Relaxed surfaces of Pd20Sb7 (R-3)

Miller indices refer to the conventional cell with roughly a = 11.7 Å, c = 11.0 Å. A slab's termination, or an adsorbate's site, needn't be the most stable one. Unless it was free, the lattice is the bulk crystal's, which may come from another functional.

A (01-12) slab (40 Pd and 14 Sb atoms), relaxed in RPBE:
54
Lattice="7.8939 0 0 0 12.0132 0 0 0 23.5367" pbc="T T F"
Sb 6.577 0.856 7.396
Pd 2.725 6.69 7.601
Sb 5.016 8.397 7.605
Pd 4.022 1.644 7.84
Pd 1.089 1.962 7.772
Pd 7.886 7.544 7.858
Pd 5.585 5.828 8.011
Sb 3.493 4.206 8.175
Pd 0.036 10.689 8.239
Pd 0.839 4.733 8.534
Pd 2.592 9.374 8.528
Pd 5.035 11.002 8.57
Pd 6.293 3.179 8.727
Sb 2.417 11.977 9.234
Pd 6.391 8.801 9.912
Pd 7.73 0.897 10.038
Pd 3.986 7.236 10.027
Sb 1.302 7.618 10.09
Pd 2.343 2.743 10.191
Pd 7.018 6.014 10.362
Pd 4.871 1.241 10.516
Pd 4.603 4.458 10.693
Sb 7.738 3.444 10.946
Pd 0.938 10.186 10.903
Pd 3.818 10.056 11.051
Sb 6.275 11.065 11.287
Pd 1.837 5.379 11.463
Pd 1.904 0.627 12.073
Sb 5.361 6.955 12.25
Pd 7.817 7.964 12.486
Sb 3.897 2.563 12.59
Pd 2.804 7.834 12.634
Pd 7.032 1.549 12.844
Pd 6.764 4.766 13.021
Pd 4.617 12.006 13.174
Pd 1.399 3.263 13.346
Sb 2.44 10.402 13.447
Pd 3.905 5.11 13.499
Pd 7.65 10.784 13.509
Pd 5.244 9.219 13.625
Sb 1.324 6.043 14.302
Pd 5.342 2.828 14.81
Pd 2.902 1.274 15.002
Pd 6.6 7.017 14.967
Pd 1.15 8.646 15.009
Pd 3.705 7.33 15.297
Sb 0.249 1.801 15.361
Pd 6.05 0.179 15.526
Pd 7.613 4.362 15.697
Pd 3.749 10.476 15.678
Pd 2.653 4.044 15.765
Sb 6.619 9.623 15.932
Pd 1.016 11.329 15.936
Sb 5.059 5.15 16.141

A (01-12) slab with H added as an adsorbate (1 H, 40 Pd and 14 Sb atoms), relaxed in RPBE with the first 33 atoms held:
55
Lattice="7.8939 0 0 0 12.0132 0 0 0 23.5367" pbc="T T F"
Sb 6.577 0.856 6.146
Pd 2.725 6.69 6.351
Sb 5.016 8.397 6.355
Pd 1.089 1.962 6.522
Pd 4.022 1.644 6.59
Pd 7.886 7.544 6.608
Pd 5.585 5.828 6.761
Sb 3.493 4.206 6.925
Pd 0.036 10.689 6.989
Pd 0.839 4.733 7.284
Pd 2.592 9.374 7.278
Pd 5.035 11.002 7.32
Pd 6.293 3.179 7.477
Sb 2.417 11.977 7.984
Pd 6.391 8.801 8.662
Pd 7.73 0.897 8.788
Pd 3.986 7.236 8.777
Sb 1.302 7.618 8.84
Pd 2.343 2.743 8.941
Pd 7.018 6.014 9.112
Pd 4.871 1.241 9.266
Pd 4.603 4.458 9.443
Sb 7.738 3.444 9.696
Pd 0.938 10.186 9.653
Pd 3.818 10.056 9.801
Sb 6.275 11.065 10.037
Pd 1.837 5.379 10.213
Pd 1.904 0.627 10.823
Sb 5.361 6.955 11
Pd 7.817 7.964 11.236
Sb 3.897 2.563 11.34
Pd 2.804 7.834 11.384
Pd 7.032 1.549 11.594
Pd 6.794 4.785 11.778
Pd 4.617 11.998 11.912
Pd 1.413 3.244 12.13
Sb 2.415 10.397 12.163
Pd 3.916 5.111 12.251
Pd 7.625 10.793 12.279
Pd 5.229 9.211 12.398
Sb 1.331 6.043 13.053
Pd 5.357 2.858 13.553
Pd 6.61 7.031 13.724
Pd 2.921 1.253 13.813
Pd 1.164 8.66 13.763
Sb 0.197 1.783 14.103
Pd 3.702 7.343 14.052
Pd 5.918 0.183 14.359
Pd 2.668 4.059 14.528
Pd 7.625 4.366 14.459
Pd 3.637 10.43 14.459
Sb 6.616 9.626 14.696
Pd 0.918 11.336 14.732
H 4.079 0.187 14.757
Sb 5.068 5.167 14.899

A (01-12) slab with H added as an adsorbate (1 H, 40 Pd and 14 Sb atoms), relaxed in RPBE with the first 33 atoms held:
55
Lattice="7.8939 0 0 0 12.0132 0 0 0 23.5367" pbc="T T F"
Sb 6.577 0.856 6.146
Pd 2.725 6.69 6.351
Sb 5.016 8.397 6.355
Pd 1.089 1.962 6.522
Pd 4.022 1.644 6.59
Pd 7.886 7.544 6.608
Pd 5.585 5.828 6.761
Sb 3.493 4.206 6.925
Pd 0.036 10.689 6.989
Pd 0.839 4.733 7.284
Pd 2.592 9.374 7.278
Pd 5.035 11.002 7.32
Pd 6.293 3.179 7.477
Sb 2.417 11.977 7.984
Pd 6.391 8.801 8.662
Pd 7.73 0.897 8.788
Pd 3.986 7.236 8.777
Sb 1.302 7.618 8.84
Pd 2.343 2.743 8.941
Pd 7.018 6.014 9.112
Pd 4.871 1.241 9.266
Pd 4.603 4.458 9.443
Sb 7.738 3.444 9.696
Pd 0.938 10.186 9.653
Pd 3.818 10.056 9.801
Sb 6.275 11.065 10.037
Pd 1.837 5.379 10.213
Pd 1.904 0.627 10.823
Sb 5.361 6.955 11
Pd 7.817 7.964 11.236
Sb 3.897 2.563 11.34
Pd 2.804 7.834 11.384
Pd 7.032 1.549 11.594
Pd 6.8 4.794 11.777
Pd 4.607 12.012 11.918
Pd 1.416 3.261 12.11
Pd 3.917 5.113 12.246
Sb 2.445 10.388 12.183
Pd 7.651 10.785 12.271
Pd 5.235 9.217 12.394
Sb 1.315 6.058 13.046
Pd 5.348 2.861 13.551
Pd 6.592 7.035 13.73
Pd 1.137 8.661 13.749
Pd 2.918 1.289 13.848
Pd 3.688 7.333 14.05
Sb 0.247 1.821 14.092
Pd 6.072 0.211 14.264
Pd 3.773 10.504 14.447
Pd 2.654 4.093 14.521
Pd 7.616 4.377 14.462
Sb 6.62 9.65 14.692
Pd 1.02 11.359 14.749
Sb 5.064 5.169 14.91
H 2.767 11.89 15.075

A (01-12) slab with O added as an adsorbate (1 O, 40 Pd and 14 Sb atoms), relaxed in RPBE with the first 33 atoms held:
55
Lattice="7.8939 0 0 0 12.0132 0 0 0 23.5367" pbc="T T F"
Sb 6.577 0.856 6.146
Pd 2.725 6.69 6.351
Sb 5.016 8.397 6.355
Pd 1.089 1.962 6.522
Pd 4.022 1.644 6.59
Pd 7.886 7.544 6.608
Pd 5.585 5.828 6.761
Sb 3.493 4.206 6.925
Pd 0.036 10.689 6.989
Pd 0.839 4.733 7.284
Pd 2.592 9.374 7.278
Pd 5.035 11.002 7.32
Pd 6.293 3.179 7.477
Sb 2.417 11.977 7.984
Pd 6.391 8.801 8.662
Pd 7.73 0.897 8.788
Pd 3.986 7.236 8.777
Sb 1.302 7.618 8.84
Pd 2.343 2.743 8.941
Pd 7.018 6.014 9.112
Pd 4.871 1.241 9.266
Pd 4.603 4.458 9.443
Sb 7.738 3.444 9.696
Pd 0.938 10.186 9.653
Pd 3.818 10.056 9.801
Sb 6.275 11.065 10.037
Pd 1.837 5.379 10.213
Pd 1.904 0.627 10.823
Sb 5.361 6.955 11
Pd 7.817 7.964 11.236
Sb 3.897 2.563 11.34
Pd 2.804 7.834 11.384
Pd 7.032 1.549 11.594
Pd 6.634 4.656 11.751
Pd 4.614 0.017 11.901
Pd 1.388 3.238 12.097
Sb 2.44 10.398 12.161
Pd 3.871 5.144 12.324
Pd 5.306 9.263 12.35
Pd 7.701 10.813 12.265
Sb 1.375 5.981 13.059
Pd 5.287 2.645 13.6
Pd 6.666 6.901 13.635
Pd 2.75 1.077 13.713
Pd 1.19 8.579 13.759
Sb 0.153 1.659 14.097
Pd 3.886 7.374 14.182
Pd 5.983 11.935 14.277
Pd 7.617 4.245 14.377
Pd 2.683 3.837 14.515
Pd 3.593 10.408 14.451
Sb 6.57 9.396 14.747
Sb 5.066 5.026 14.848
Pd 0.878 11.187 14.835
O 4.713 8.923 15.541

A (01-12) slab with O added as an adsorbate (1 O, 40 Pd and 14 Sb atoms), relaxed in RPBE with the first 33 atoms held:
55
Lattice="7.8939 0 0 0 12.0132 0 0 0 23.5367" pbc="T T F"
Sb 6.577 0.856 6.146
Pd 2.725 6.69 6.351
Sb 5.016 8.397 6.355
Pd 1.089 1.962 6.522
Pd 4.022 1.644 6.59
Pd 7.886 7.544 6.608
Pd 5.585 5.828 6.761
Sb 3.493 4.206 6.925
Pd 0.036 10.689 6.989
Pd 0.839 4.733 7.284
Pd 2.592 9.374 7.278
Pd 5.035 11.002 7.32
Pd 6.293 3.179 7.477
Sb 2.417 11.977 7.984
Pd 6.391 8.801 8.662
Pd 7.73 0.897 8.788
Pd 3.986 7.236 8.777
Sb 1.302 7.618 8.84
Pd 2.343 2.743 8.941
Pd 7.018 6.014 9.112
Pd 4.871 1.241 9.266
Pd 4.603 4.458 9.443
Sb 7.738 3.444 9.696
Pd 0.938 10.186 9.653
Pd 3.818 10.056 9.801
Sb 6.275 11.065 10.037
Pd 1.837 5.379 10.213
Pd 1.904 0.627 10.823
Sb 5.361 6.955 11
Pd 7.817 7.964 11.236
Sb 3.897 2.563 11.34
Pd 2.804 7.834 11.384
Pd 7.032 1.549 11.594
Pd 6.796 4.764 11.777
Pd 4.61 0.005 11.922
Sb 2.417 10.393 12.148
Pd 1.423 3.226 12.155
Pd 3.927 5.104 12.251
Pd 7.605 10.787 12.281
Pd 5.213 9.215 12.429
Sb 1.324 6.04 13.027
Pd 5.352 2.85 13.562
Pd 6.625 7.021 13.707
Pd 2.86 1.352 13.849
Pd 1.205 8.654 13.758
Sb 0.119 1.793 14.098
Pd 3.717 7.355 14.051
Pd 5.912 0.108 14.428
Pd 2.655 4.159 14.542
Pd 7.618 4.375 14.469
Pd 3.596 10.405 14.487
Sb 6.702 9.57 14.699
Pd 0.922 11.36 14.695
Sb 5.085 5.182 14.908
O 4.01 0.306 15.224

A (01-12) slab with O added as an adsorbate (1 O, 40 Pd and 14 Sb atoms), relaxed in RPBE with the first 33 atoms held:
55
Lattice="7.8939 0 0 0 12.0132 0 0 0 23.5367" pbc="T T F"
Sb 6.577 0.856 6.146
Pd 2.725 6.69 6.351
Sb 5.016 8.397 6.355
Pd 1.089 1.962 6.522
Pd 4.022 1.644 6.59
Pd 7.886 7.544 6.608
Pd 5.585 5.828 6.761
Sb 3.493 4.206 6.925
Pd 0.036 10.689 6.989
Pd 0.839 4.733 7.284
Pd 2.592 9.374 7.278
Pd 5.035 11.002 7.32
Pd 6.293 3.179 7.477
Sb 2.417 11.977 7.984
Pd 6.391 8.801 8.662
Pd 7.73 0.897 8.788
Pd 3.986 7.236 8.777
Sb 1.302 7.618 8.84
Pd 2.343 2.743 8.941
Pd 7.018 6.014 9.112
Pd 4.871 1.241 9.266
Pd 4.603 4.458 9.443
Sb 7.738 3.444 9.696
Pd 0.938 10.186 9.653
Pd 3.818 10.056 9.801
Sb 6.275 11.065 10.037
Pd 1.837 5.379 10.213
Pd 1.904 0.627 10.823
Sb 5.361 6.955 11
Pd 7.817 7.964 11.236
Sb 3.897 2.563 11.34
Pd 2.804 7.834 11.384
Pd 7.032 1.549 11.594
Pd 6.744 4.764 11.777
Pd 4.639 0 11.913
Pd 1.388 3.268 12.095
Sb 2.458 10.415 12.201
Pd 3.869 5.112 12.313
Pd 5.31 9.261 12.313
Pd 7.696 10.806 12.256
Sb 1.322 6.021 13.029
Pd 5.33 2.828 13.55
Pd 2.864 1.195 13.679
Pd 6.66 7.083 13.73
Pd 1.212 8.632 13.759
Pd 3.833 7.453 13.989
Sb 0.246 1.801 14.122
Pd 6.055 0.177 14.262
Pd 3.767 10.439 14.421
Pd 7.584 4.364 14.47
Pd 2.506 3.875 14.561
Sb 6.659 9.635 14.673
Pd 1.012 11.312 14.724
Sb 5.061 5.197 14.843
O 3.706 4.646 16.134

A (01-12) slab with N added as an adsorbate (1 N, 40 Pd and 14 Sb atoms), relaxed in RPBE with the first 33 atoms held:
55
Lattice="7.8939 0 0 0 12.0132 0 0 0 23.5367" pbc="T T F"
Sb 6.577 0.856 6.146
Pd 2.725 6.69 6.351
Sb 5.016 8.397 6.355
Pd 1.089 1.962 6.522
Pd 4.022 1.644 6.59
Pd 7.886 7.544 6.608
Pd 5.585 5.828 6.761
Sb 3.493 4.206 6.925
Pd 0.036 10.689 6.989
Pd 0.839 4.733 7.284
Pd 2.592 9.374 7.278
Pd 5.035 11.002 7.32
Pd 6.293 3.179 7.477
Sb 2.417 11.977 7.984
Pd 6.391 8.801 8.662
Pd 7.73 0.897 8.788
Pd 3.986 7.236 8.777
Sb 1.302 7.618 8.84
Pd 2.343 2.743 8.941
Pd 7.018 6.014 9.112
Pd 4.871 1.241 9.266
Pd 4.603 4.458 9.443
Sb 7.738 3.444 9.696
Pd 0.938 10.186 9.653
Pd 3.818 10.056 9.801
Sb 6.275 11.065 10.037
Pd 1.837 5.379 10.213
Pd 1.904 0.627 10.823
Sb 5.361 6.955 11
Pd 7.817 7.964 11.236
Sb 3.897 2.563 11.34
Pd 2.804 7.834 11.384
Pd 7.032 1.549 11.594
Pd 6.793 4.758 11.783
Pd 4.598 0.004 11.917
Sb 2.397 10.387 12.137
Pd 1.418 3.225 12.17
Pd 3.928 5.091 12.238
Pd 7.58 10.778 12.295
Pd 5.17 9.201 12.496
Sb 1.329 6.044 13.018
Pd 5.368 2.856 13.56
Pd 6.621 7.004 13.711
Pd 1.215 8.661 13.761
Pd 2.91 1.35 13.939
Sb 0.102 1.791 14.103
Pd 3.688 7.276 14.074
Pd 5.831 0.086 14.456
Pd 2.676 4.144 14.541
Pd 7.644 4.378 14.475
Pd 3.571 10.412 14.538
Sb 6.72 9.54 14.714
Pd 0.891 11.371 14.729
Sb 5.106 5.158 14.943
N 3.989 0.225 15.09

A (01-12) slab with N added as an adsorbate (1 N, 40 Pd and 14 Sb atoms), relaxed in RPBE with the first 33 atoms held:
55
Lattice="7.8939 0 0 0 12.0132 0 0 0 23.5367" pbc="T T F"
Sb 6.577 0.856 6.146
Pd 2.725 6.69 6.351
Sb 5.016 8.397 6.355
Pd 1.089 1.962 6.522
Pd 4.022 1.644 6.59
Pd 7.886 7.544 6.608
Pd 5.585 5.828 6.761
Sb 3.493 4.206 6.925
Pd 0.036 10.689 6.989
Pd 0.839 4.733 7.284
Pd 2.592 9.374 7.278
Pd 5.035 11.002 7.32
Pd 6.293 3.179 7.477
Sb 2.417 11.977 7.984
Pd 6.391 8.801 8.662
Pd 7.73 0.897 8.788
Pd 3.986 7.236 8.777
Sb 1.302 7.618 8.84
Pd 2.343 2.743 8.941
Pd 7.018 6.014 9.112
Pd 4.871 1.241 9.266
Pd 4.603 4.458 9.443
Sb 7.738 3.444 9.696
Pd 0.938 10.186 9.653
Pd 3.818 10.056 9.801
Sb 6.275 11.065 10.037
Pd 1.837 5.379 10.213
Pd 1.904 0.627 10.823
Sb 5.361 6.955 11
Pd 7.817 7.964 11.236
Sb 3.897 2.563 11.34
Pd 2.804 7.834 11.384
Pd 7.032 1.549 11.594
Pd 6.773 4.758 11.765
Pd 4.636 12.005 11.941
Pd 1.398 3.26 12.08
Sb 2.429 10.421 12.152
Pd 3.928 5.094 12.254
Pd 7.604 10.752 12.295
Pd 5.187 9.189 12.486
Sb 1.355 6.011 13.025
Pd 5.347 2.816 13.553
Pd 2.822 1.27 13.705
Pd 6.613 6.939 13.681
Pd 1.288 8.631 13.753
Sb 0.196 1.796 14.085
Pd 3.724 7.26 14.093
Pd 5.92 0.212 14.389
Pd 7.629 4.347 14.449
Pd 2.659 4.032 14.512
Pd 3.588 10.407 14.537
Sb 6.792 9.41 14.699
Pd 0.876 11.31 14.736
Sb 5.076 5.104 14.942
N 5.298 10.667 15.456

A (01-12) slab with O2H added as an adsorbate (1 H, 2 O, 40 Pd and 14 Sb atoms), relaxed in RPBE with the first 33 atoms held:
57
Lattice="7.8939 0 0 0 12.0132 0 0 0 23.5367" pbc="T T F"
Sb 6.577 0.856 6.146
Pd 2.725 6.69 6.351
Sb 5.016 8.397 6.355
Pd 1.089 1.962 6.522
Pd 4.022 1.644 6.59
Pd 7.886 7.544 6.608
Pd 5.585 5.828 6.761
Sb 3.493 4.206 6.925
Pd 0.036 10.689 6.989
Pd 0.839 4.733 7.284
Pd 2.592 9.374 7.278
Pd 5.035 11.002 7.32
Pd 6.293 3.179 7.477
Sb 2.417 11.977 7.984
Pd 6.391 8.801 8.662
Pd 7.73 0.897 8.788
Pd 3.986 7.236 8.777
Sb 1.302 7.618 8.84
Pd 2.343 2.743 8.941
Pd 7.018 6.014 9.112
Pd 4.871 1.241 9.266
Pd 4.603 4.458 9.443
Sb 7.738 3.444 9.696
Pd 0.938 10.186 9.653
Pd 3.818 10.056 9.801
Sb 6.275 11.065 10.037
Pd 1.837 5.379 10.213
Pd 1.904 0.627 10.823
Sb 5.361 6.955 11
Pd 7.817 7.964 11.236
Sb 3.897 2.563 11.34
Pd 2.804 7.834 11.384
Pd 7.032 1.549 11.594
Pd 6.758 4.759 11.767
Pd 4.628 12.004 11.923
Pd 1.388 3.27 12.083
Pd 3.908 5.102 12.25
Sb 2.471 10.402 12.228
Pd 7.682 10.793 12.297
Pd 5.219 9.23 12.394
Sb 1.305 6.023 13.029
Pd 5.337 2.819 13.567
Pd 2.87 1.296 13.668
Pd 6.553 7.003 13.703
Pd 1.105 8.618 13.717
Pd 3.66 7.293 14.05
Sb 0.265 1.797 14.108
Pd 6.125 0.178 14.252
Pd 7.598 4.355 14.441
Pd 2.642 4.04 14.511
Pd 3.829 10.439 14.511
Sb 6.582 9.602 14.697
Pd 1.062 11.262 14.782
Sb 5.046 5.133 14.916
O 2.595 10.858 16.262
H 3.486 0.523 16.585
O 2.926 11.972 17.155

A (01-12) slab with O2H added as an adsorbate (1 H, 2 O, 40 Pd and 14 Sb atoms), relaxed in RPBE with the first 33 atoms held:
57
Lattice="7.8939 0 0 0 12.0132 0 0 0 23.5367" pbc="T T F"
Sb 6.577 0.856 6.146
Pd 2.725 6.69 6.351
Sb 5.016 8.397 6.355
Pd 1.089 1.962 6.522
Pd 4.022 1.644 6.59
Pd 7.886 7.544 6.608
Pd 5.585 5.828 6.761
Sb 3.493 4.206 6.925
Pd 0.036 10.689 6.989
Pd 0.839 4.733 7.284
Pd 2.592 9.374 7.278
Pd 5.035 11.002 7.32
Pd 6.293 3.179 7.477
Sb 2.417 11.977 7.984
Pd 6.391 8.801 8.662
Pd 7.73 0.897 8.788
Pd 3.986 7.236 8.777
Sb 1.302 7.618 8.84
Pd 2.343 2.743 8.941
Pd 7.018 6.014 9.112
Pd 4.871 1.241 9.266
Pd 4.603 4.458 9.443
Sb 7.738 3.444 9.696
Pd 0.938 10.186 9.653
Pd 3.818 10.056 9.801
Sb 6.275 11.065 10.037
Pd 1.837 5.379 10.213
Pd 1.904 0.627 10.823
Sb 5.361 6.955 11
Pd 7.817 7.964 11.236
Sb 3.897 2.563 11.34
Pd 2.804 7.834 11.384
Pd 7.032 1.549 11.594
Pd 6.757 4.753 11.764
Pd 4.623 12 11.941
Pd 1.399 3.264 12.076
Sb 2.456 10.396 12.224
Pd 7.652 10.775 12.244
Pd 3.914 5.135 12.283
Pd 5.212 9.226 12.385
Sb 1.303 6.013 13
Pd 5.354 2.836 13.559
Pd 2.946 1.302 13.74
Pd 6.509 7.004 13.686
Pd 1.07 8.607 13.703
Sb 0.308 1.839 14.116
Pd 3.562 7.221 14.171
Pd 6.131 0.231 14.257
Pd 7.606 4.385 14.443
Pd 2.64 4.012 14.519
Pd 3.825 10.639 14.48
Pd 1.074 11.351 14.623
Sb 6.657 9.661 14.653
Sb 5.047 5.114 14.925
O 3.248 8.86 15.634
O 3.935 8.7 16.941
H 3.184 8.875 17.542

A (01-12) slab with O2H added as an adsorbate (1 H, 2 O, 40 Pd and 14 Sb atoms), relaxed in RPBE with the first 33 atoms held:
57
Lattice="7.8939 0 0 0 12.0132 0 0 0 23.5367" pbc="T T F"
Sb 6.577 0.856 6.146
Pd 2.725 6.69 6.351
Sb 5.016 8.397 6.355
Pd 1.089 1.962 6.522
Pd 4.022 1.644 6.59
Pd 7.886 7.544 6.608
Pd 5.585 5.828 6.761
Sb 3.493 4.206 6.925
Pd 0.036 10.689 6.989
Pd 0.839 4.733 7.284
Pd 2.592 9.374 7.278
Pd 5.035 11.002 7.32
Pd 6.293 3.179 7.477
Sb 2.417 11.977 7.984
Pd 6.391 8.801 8.662
Pd 7.73 0.897 8.788
Pd 3.986 7.236 8.777
Sb 1.302 7.618 8.84
Pd 2.343 2.743 8.941
Pd 7.018 6.014 9.112
Pd 4.871 1.241 9.266
Pd 4.603 4.458 9.443
Sb 7.738 3.444 9.696
Pd 0.938 10.186 9.653
Pd 3.818 10.056 9.801
Sb 6.275 11.065 10.037
Pd 1.837 5.379 10.213
Pd 1.904 0.627 10.823
Sb 5.361 6.955 11
Pd 7.817 7.964 11.236
Sb 3.897 2.563 11.34
Pd 2.804 7.834 11.384
Pd 7.032 1.549 11.594
Pd 6.767 4.766 11.766
Pd 4.628 12.005 11.923
Pd 1.391 3.268 12.084
Pd 3.911 5.104 12.249
Sb 2.473 10.402 12.233
Pd 7.682 10.796 12.296
Pd 5.216 9.231 12.396
Sb 1.305 6.023 13.029
Pd 5.342 2.826 13.557
Pd 2.878 1.304 13.675
Pd 6.554 7.005 13.705
Pd 1.104 8.615 13.716
Pd 3.662 7.295 14.05
Sb 0.268 1.795 14.103
Pd 6.122 0.184 14.25
Pd 7.599 4.353 14.441
Pd 2.639 4.053 14.511
Pd 3.827 10.444 14.517
Sb 6.584 9.608 14.691
Pd 1.061 11.263 14.773
Sb 5.048 5.134 14.916
O 2.595 10.826 16.272
O 3.016 11.993 17.084
H 2.742 11.67 17.965
